Relaxed point defects in CaSrMgP2 (Cmc21)

Each is one defect in a periodic cell, named by the atoms that it adds and removes. Nearby atoms may have rearranged, and its site needn't be the most stable one. Unless it was free, the lattice is the bulk crystal's, which may come from another functional.

Mg in place of one P atom (Ca10Mg11P19Sr10, charge +2, atomic moments summing to 0.3 μB), relaxed in r2SCAN:
50
Lattice="-2.1146 -7.8414 -7.6287 2.1146 -7.8414 7.6287 -8.4582 0 7.6287" pbc="T T T"
Sr -2.109 -6.971 -5.16
P -4.175 -8.659 -3.671
Mg -2.125 -3.834 -2.491
Mg -4.252 -6.18 -2.356
Sr -6.35 -8.494 -1.384
Sr -2.108 -8.567 -1.335
P -8.486 -6.891 0.134
P -0.01 -6.965 0.235
P -4.21 -6.903 0.19
Ca -2.096 -4.83 0.616
P -6.383 -10.654 0.714
P -2.17 -10.718 0.704
P -4.167 -2.827 0.783
P -0.02 -2.826 0.751
Mg -4.319 -9.363 1.257
Mg -8.484 -9.327 1.33
Mg -2.087 -1.467 1.349
Mg 0.026 -9.626 1.371
Sr -2.058 -7.488 2.528
Sr -6.37 -7.066 2.466
Ca -2.6 -11.036 3.468
Ca -7.991 -3.127 3.474
Ca -6.439 -11.008 3.586
Ca 0.022 -3.127 3.613
Ca -4.166 -3.139 3.656
P -4.314 -8.809 3.935
P -8.516 -8.684 3.95
P 0.018 -9.302 4.018
P -2.086 -5.107 4.367
P -8.49 -12.906 4.496
P -4.322 -12.885 4.611
P -6.266 -5.016 4.624
Mg -6.391 -14.161 5.149
Mg -4.2 -6.351 5.12
Mg -0.002 -6.201 5.248
Mg -8.427 -6.163 5.312
Sr -6.373 -8.552 6.25
Sr -2.111 -8.628 6.259
Ca -8.422 -12.531 7.333
Ca -2.184 -4.656 7.325
Ca -4.201 -12.498 7.428
Ca -6.32 -4.657 7.473
P -4.213 -6.912 7.729
P 0.005 -6.892 7.733
P -6.272 -10.695 8.326
Mg -4.159 -9.323 8.893
Sr -6.353 -7.208 10.054
Sr -2.093 -7.05 10.068
P -4.172 -8.746 11.533
Sr -6.325 -8.596 13.883

Mg in place of one P atom (Ca10Mg11P19Sr10, charge +4, atomic moments summing to 0.2 μB), relaxed in r2SCAN:
50
Lattice="-2.1146 -7.8414 -7.6287 2.1146 -7.8414 7.6287 -8.4582 0 7.6287" pbc="T T T"
Sr -2.099 -6.935 -5.226
P -4.173 -8.697 -3.736
Mg -4.284 -6.395 -2.309
Sr -6.374 -8.591 -1.397
Mg -2.08 -2.99 -1.404
Sr -2.113 -8.711 -1.316
P -8.449 -6.884 0.109
P -4.197 -6.99 0.197
P -0.025 -7.038 0.23
P -4.05 -2.833 0.519
P -0.147 -2.842 0.476
P -6.425 -10.703 0.702
P -2.152 -10.769 0.816
Ca -2.113 -5.002 0.907
Mg -8.517 -9.348 1.233
Mg -4.338 -9.454 1.299
Mg -2.095 -1.379 1.292
Mg 0.057 -9.656 1.39
Sr -6.397 -7.131 2.425
Sr -2.074 -7.636 2.537
Ca -6.41 -11.032 3.546
Ca -4.205 -3.129 3.536
Ca 0.012 -3.13 3.495
Ca -2.429 -11.013 3.603
P -4.341 -8.853 3.944
P -8.564 -8.732 3.897
P 0.017 -9.26 4.15
P -2.131 -5.128 4.247
P -8.455 -12.903 4.474
P -4.175 -12.881 4.639
P -6.399 -5.022 4.561
Mg -6.286 -14.11 5.117
Mg -4.306 -6.329 5.052
Mg -0.005 -6.171 5.172
Mg -8.383 -6.389 5.328
Sr -2.199 -8.386 6.228
Sr -6.352 -8.675 6.263
Ca -8.418 -12.504 7.309
Ca -2.195 -4.641 7.282
Ca -6.346 -4.693 7.415
Ca -4.178 -12.55 7.452
P -4.265 -6.884 7.697
P 0.007 -6.824 7.696
P -6.249 -10.743 8.387
Mg -4.139 -9.337 8.848
Sr -6.324 -7.198 10.02
Sr -2.083 -6.958 10.026
Ca -5.987 -10.907 11.177
P -4.125 -8.744 11.462
Sr -6.243 -8.353 13.807

Mg in place of one P atom (Ca10Mg11P19Sr10, charge -2, atomic moments summing to 0.3 μB), loosely relaxed in r2SCAN:
50
Lattice="-2.1146 -7.8414 -7.6287 2.1146 -7.8414 7.6287 -8.4582 0 7.6287" pbc="T T T"
Sr -2.109 -6.997 -5.056
P -4.21 -8.745 -3.608
Mg -4.179 -6.038 -2.421
Sr -6.332 -8.454 -1.366
Sr -2.069 -8.395 -1.352
Ca -2.099 -4.647 -0.024
P -8.503 -6.937 0.154
P -4.263 -6.848 0.207
P 0.017 -6.824 0.201
P -2.229 -10.618 0.598
P -6.372 -10.641 0.747
P -4.213 -2.833 0.924
P 0.021 -2.841 0.934
Mg -4.31 -9.289 1.247
Mg -8.488 -9.342 1.409
Mg -2.077 -1.53 1.462
Mg 0.002 -9.83 1.582
Sr -2.045 -7.248 2.437
Sr -6.393 -7.058 2.506
Ca -2.651 -11.093 3.38
Ca -7.95 -3.22 3.4
Ca -6.474 -11.017 3.655
Ca -4.125 -3.169 3.732
Ca 0.017 -3.158 3.751
P -4.273 -8.779 3.93
P 0.019 -8.939 3.972
P -8.458 -8.766 3.984
Mg -0.018 -11.974 4.429
P -2.052 -5.079 4.525
P -8.519 -12.914 4.584
P -4.424 -12.905 4.594
P -6.159 -5.05 4.658
Mg -6.464 -14.199 5.2
Mg -4.107 -6.379 5.171
Mg 0.001 -6.397 5.204
Mg -8.509 -5.974 5.236
Sr -2.047 -8.836 6.235
Sr -6.405 -8.416 6.261
Ca -4.196 -12.469 7.391
Ca -2.132 -4.674 7.366
Ca -8.477 -12.586 7.517
Ca -6.342 -4.649 7.485
P -0.005 -6.993 7.755
P -4.16 -6.908 7.77
P -6.232 -10.606 8.237
Mg -4.162 -9.296 8.904
Sr -6.397 -7.209 10.071
Sr -2.073 -7.118 10.114
P -4.195 -8.768 11.584
Sr -6.379 -8.811 13.901

One Mg vacancy (Ca20Mg19P40Sr20, charge -2), relaxed in r2SCAN:
99
Lattice="-10.5728 -7.8414 7.6287 -10.5728 7.8414 7.6287 -10.5728 -7.8414 -7.6287" pbc="T T T"
Sr -10.577 -7.144 -5.197
P -12.706 -8.786 -3.666
P -10.577 -5.059 -3.069
P -14.811 -5.011 -3.03
Mg -12.704 -6.293 -2.46
Mg -16.944 -6.293 -2.429
Sr -14.821 -8.548 -1.356
Sr -19.122 -8.548 -1.256
Ca -16.883 -12.491 -0.209
Ca -14.815 -4.662 -0.181
Ca -6.339 -4.662 -0.179
Ca -19.054 -4.648 -0.154
Ca -10.577 -4.631 -0.223
P -12.686 -6.887 0.138
P -21.149 -6.671 0.067
P -16.929 -6.903 0.158
P -18.926 -10.699 0.741
P -14.744 -10.667 0.747
P -16.908 -2.806 0.773
P -12.689 -2.843 0.829
P -8.465 -2.843 0.829
P -4.245 -2.806 0.773
P -21.149 -2.743 0.777
Mg -16.885 -9.433 1.338
Mg -12.668 -9.364 1.348
Mg -19.017 -1.514 1.359
Mg -14.799 -1.534 1.392
Mg -10.577 -1.537 1.405
Mg -6.354 -1.536 1.392
Mg -2.135 -1.515 1.358
Sr -23.08 -7.412 2.38
Sr -19.216 -7.408 2.383
Sr -14.826 -7.125 2.448
Sr -10.578 -7.055 2.469
Sr -4.246 0.749 2.46
Sr -16.908 0.752 2.46
Sr -12.693 0.754 2.479
Sr -8.461 0.751 2.48
Ca -23.194 -11.004 3.541
Ca -19.108 -11 3.542
Ca -25.352 -3.206 3.616
Ca -21.149 -3.227 3.6
Ca -16.946 -3.204 3.616
Ca -12.707 -3.144 3.688
Ca -8.447 -3.144 3.689
P -12.684 -8.746 3.947
P -25.39 -8.813 3.954
P -16.907 -8.812 3.954
P -19.02 -0.943 3.963
P -14.796 -0.925 3.98
P -10.578 -0.905 3.985
P -6.356 -0.926 3.981
P -21.15 -8.856 4.208
P -23.24 -5.097 4.496
P -19.06 -5.094 4.497
P -14.83 -5.032 4.564
P -10.576 -4.984 4.629
P -16.916 2.832 4.6
P -12.708 2.884 4.568
P -8.446 2.884 4.566
Mg -25.344 -6.347 5.11
Mg -16.956 -6.344 5.113
Mg -21.149 -6.391 5.184
Mg -12.696 -6.268 5.2
Mg -8.458 -6.268 5.199
Mg -19.023 1.55 5.169
Mg -14.783 1.551 5.202
Mg -10.576 1.634 5.182
Sr -21.15 -0.699 6.249
Sr -27.491 -8.554 6.269
Sr -23.272 -8.606 6.313
Sr -19.027 -8.608 6.311
Sr -14.807 -8.553 6.271
Sr -16.906 -0.705 6.272
Sr -12.604 -0.706 6.372
Ca -23.247 -4.673 7.382
Ca -19.053 -4.672 7.383
Ca -14.844 -4.65 7.421
Ca -10.577 -4.482 7.509
Ca -12.669 3.192 7.477
P -29.59 -6.901 7.777
P -25.366 -6.906 7.766
P -21.149 -6.882 7.83
P -16.934 -6.906 7.766
P -12.709 -6.9 7.778
P -14.797 0.939 7.788
P -19.041 0.954 7.767
P -12.799 -2.856 8.369
P -21.15 -2.816 8.361
P -16.983 -2.824 8.375
Mg -14.841 -1.592 8.964
Mg -19.059 -1.522 8.976
Sr -16.902 0.713 10.077
Ca -25.383 -3.174 11.233
Ca -16.916 -3.175 11.232
Ca -21.15 -3.143 11.23
P -19.045 -0.906 11.576
P -16.897 2.809 12.191
Sr -21.15 -0.674 13.905
